Relaxed point defects in FeGaAs2O8 (P3221)

Each is one defect in a periodic cell, named by the atoms that it adds and removes. Nearby atoms may have rearranged, and its site needn't be the most stable one. Unless it was free, the lattice is the bulk crystal's, which may come from another functional.

One O vacancy (As18Fe9Ga9O71, net moment 15 μB), relaxed in r2SCAN+U:
107
Lattice="7.5923 -4.3834 0 -7.5923 -4.3834 0 0 0 -23.0703" pbc="T T T"
Ga 1.324 -6.402 -23.06
O -1.995 -6.19 -22.528
O 3.061 -6.184 -22.535
O 0.507 -1.77 -22.536
O 2.932 -2.661 -21.66
O 0.417 -7.046 -21.601
O -2.111 -2.658 -21.631
As -1.201 -6.828 -21.183
As -3.725 -2.447 -21.199
As 1.322 -2.434 -21.215
O -4.328 -3.944 -20.733
O 0.717 -3.93 -20.742
O 5.783 -3.942 -20.726
O -1.367 -5.795 -19.863
O 3.699 -5.805 -19.872
O 1.175 -1.415 -19.881
Fe -5.359 -4.405 -19.228
Fe -0.298 -4.398 -19.229
Fe 4.756 -4.41 -19.22
O 1.206 -7.372 -18.581
O -1.332 -2.988 -18.579
O 3.728 -2.991 -18.581
O 0.776 -4.845 -17.752
O -4.292 -4.848 -17.744
O 5.831 -4.845 -17.742
As -3.682 -6.338 -17.263
As 1.383 -6.335 -17.264
As -1.151 -1.952 -17.261
O -2.067 -6.117 -16.837
O 2.997 -6.112 -16.83
O 0.465 -1.731 -16.838
O 0.58 -6.975 -15.927
O -1.949 -2.59 -15.92
O 3.112 -2.594 -15.922
Ga -1.15 -6.752 -15.375
Ga -3.679 -2.361 -15.366
Ga 1.38 -2.369 -15.376
O -4.337 -3.981 -14.827
O 0.707 -3.981 -14.833
O 5.772 -3.98 -14.828
O -1.239 -5.644 -13.913
O 3.824 -5.634 -13.904
O 1.294 -1.257 -13.916
As -5.296 -4.354 -13.49
As -0.242 -4.354 -13.488
As 4.833 -4.351 -13.475
O 1.314 -7.457 -13.023
O -1.23 -3.083 -13.01
O 3.856 -3.076 -12.983
O -4.32 -4.715 -12.165
O 0.752 -4.715 -12.176
O 5.834 -4.722 -12.173
Fe -3.6 -6.305 -11.502
Fe 1.468 -6.314 -11.538
Fe -1.076 -1.949 -11.514
O 3.196 -6.093 -10.87
O -1.86 -6.036 -10.864
O 0.665 -1.79 -10.866
O 0.547 -6.999 -10.05
O -2.004 -2.614 -10.024
O 3.082 -2.595 -10.002
As -1.04 -6.735 -9.566
As -3.6 -2.399 -9.552
As 1.477 -2.415 -9.527
O 5.893 -3.863 -9.2
O -4.23 -3.902 -9.133
O 0.916 -3.936 -9.074
O -1.156 -5.772 -8.191
O 3.854 -5.771 -8.201
O 1.282 -1.369 -8.215
Ga 4.877 -4.315 -7.756
Ga -5.276 -4.339 -7.68
Ga -0.029 -4.455 -7.571
O 3.801 -2.967 -7.154
O 1.368 -7.308 -7.061
O -1.156 -3.052 -7.146
O 5.883 -4.841 -6.314
O -4.272 -4.838 -6.21
O 1 -4.856 -6.116
As -1.16 -1.979 -5.856
As -3.64 -6.345 -5.805
As 1.695 -6.369 -5.646
O -2.049 -6.124 -5.33
O 0.367 -1.749 -5.211
O -2.2 -2.61 -4.681
O 0.632 -7.04 -4.459
O 3.122 -2.666 -4.514
Fe -1.092 -6.844 -3.877
Fe -3.86 -2.422 -3.93
Fe 1.393 -2.476 -3.831
O 5.746 -4.073 -3.261
O 0.673 -4.076 -3.203
O -4.424 -4.035 -3.227
O 3.663 -5.611 -2.507
O -1.285 -5.73 -2.355
O 1.26 -1.34 -2.333
As 4.729 -4.41 -1.968
As -5.372 -4.426 -1.879
As -0.311 -4.449 -1.886
O -1.308 -3.15 -1.483
O 3.762 -3.109 -1.511
O 1.218 -7.533 -1.436
O -4.362 -4.78 -0.577
O 5.635 -4.842 -0.614
O 0.654 -4.794 -0.545
Ga -3.719 -6.406 -0.03
Ga -1.215 -2.027 -0.035
